Relaxed structures: NiAuIn2

In NiAuIn2, a fraction x of the Au atoms was replaced by Ag. Every composition used one cell of 12 atoms with 3 of these sites, and the atoms and the lattice relaxed.

NiAuIn2 (P-3m1), relaxed in BEEF-vdW (VASP):
{"group": "P-3m1", "cell": {"a": 4.282, "c": 5.317}, "sites": [["Au", "1b", 0, 0, 0.5], ["In", "2d", "1/3", "2/3", 0.7922], ["Ni", "1a", 0, 0, 0]]}

NiAuIn2 (P-3m1), relaxed in HSE06 (our DFT code):
{"group": "P-3m1", "cell": {"a": 4.172, "c": 5.241}, "sites": [["Au", "1b", 0, 0, 0.5], ["In", "2d", "1/3", "2/3", 0.2111], ["Ni", "1a", 0, 0, 0]]}

Ni3AgAu2In6 (R-3), relaxed in PBEsol (our DFT code):
{"group": "R-3", "cell": {"a": 7.188, "c": 15.556}, "sites": [["Ag", "3b", 0, 0, 0.5], ["Au", "6c", 0, 0, 0.1663], ["In", "18f", 0.0001, 0.333, 0.2634], ["Ni", "3a", 0, 0, 0], ["Ni", "6c", 0, 0, 0.333]]}

Ni3AgAu2In6 (R-3), relaxed in BEEF-vdW (VASP):
{"group": "R-3", "cell": {"a": 7.426, "c": 15.987}, "sites": [["Ag", "3b", 0, 0, 0.5], ["Au", "6c", 0, 0, 0.1662], ["In", "18f", 0.0003, 0.6673, 0.7349], ["Ni", "3a", 0, 0, 0], ["Ni", "6c", 0, 0, 0.3328]]}

Ni3AgAu2In6 (R-3), relaxed in HSE06 (our DFT code):
{"group": "R-3", "cell": {"a": 7.241, "c": 15.747}, "sites": [["Ag", "3b", 0, 0, 0.5], ["Au", "6c", 0, 0, 0.1661], ["In", "18f", 0.0009, 0.6657, 0.4024], ["Ni", "3a", 0, 0, 0], ["Ni", "6c", 0, 0, 0.333]]}

Ni3Ag2AuIn6 (R-3), relaxed in PBEsol (our DFT code):
{"group": "R-3", "cell": {"a": 7.193, "c": 15.577}, "sites": [["Ag", "6c", 0, 0, 0.3331], ["Au", "3a", 0, 0, 0], ["In", "18f", 0, 0.3336, 0.7643], ["Ni", "3b", 0, 0, 0.5], ["Ni", "6c", 0, 0, 0.1663]]}

Ni3Ag2AuIn6 (R-3), relaxed in BEEF-vdW (VASP):
{"group": "R-3", "cell": {"a": 7.44, "c": 16.023}, "sites": [["Ag", "6c", 0, 0, 0.333], ["Au", "3a", 0, 0, 0], ["In", "18f", 0.0003, 0.333, 0.0997], ["Ni", "3b", 0, 0, 0.5], ["Ni", "6c", 0, 0, 0.166]]}

NiAgIn2 (P-3m1), relaxed in r2SCAN (our DFT code):
{"group": "P-3m1", "cell": {"a": 4.196, "c": 5.235}, "sites": [["Ag", "1b", 0, 0, 0.5], ["In", "2d", "1/3", "2/3", 0.1983], ["Ni", "1a", 0, 0, 0]]}

NiAgIn2 (P-3m1), relaxed in PBEsol (our DFT code):
{"group": "P-3m1", "cell": {"a": 4.159, "c": 5.196}, "sites": [["Ag", "1b", 0, 0, 0.5], ["In", "2d", "1/3", "2/3", 0.7962], ["Ni", "1a", 0, 0, 0]]}

NiAgIn2 (P-3m1), relaxed in BEEF-vdW (VASP):
{"group": "P-3m1", "cell": {"a": 4.308, "c": 5.352}, "sites": [["Ag", "1b", 0, 0, 0.5], ["In", "2d", "1/3", "2/3", 0.8038], ["Ni", "1a", 0, 0, 0]]}

NiAgIn2 (P-3m1), relaxed in HSE06 (our DFT code):
{"group": "P-3m1", "cell": {"a": 4.205, "c": 5.269}, "sites": [["Ag", "1b", 0, 0, 0.5], ["In", "2d", "1/3", "2/3", 0.1964], ["Ni", "1a", 0, 0, 0]]}
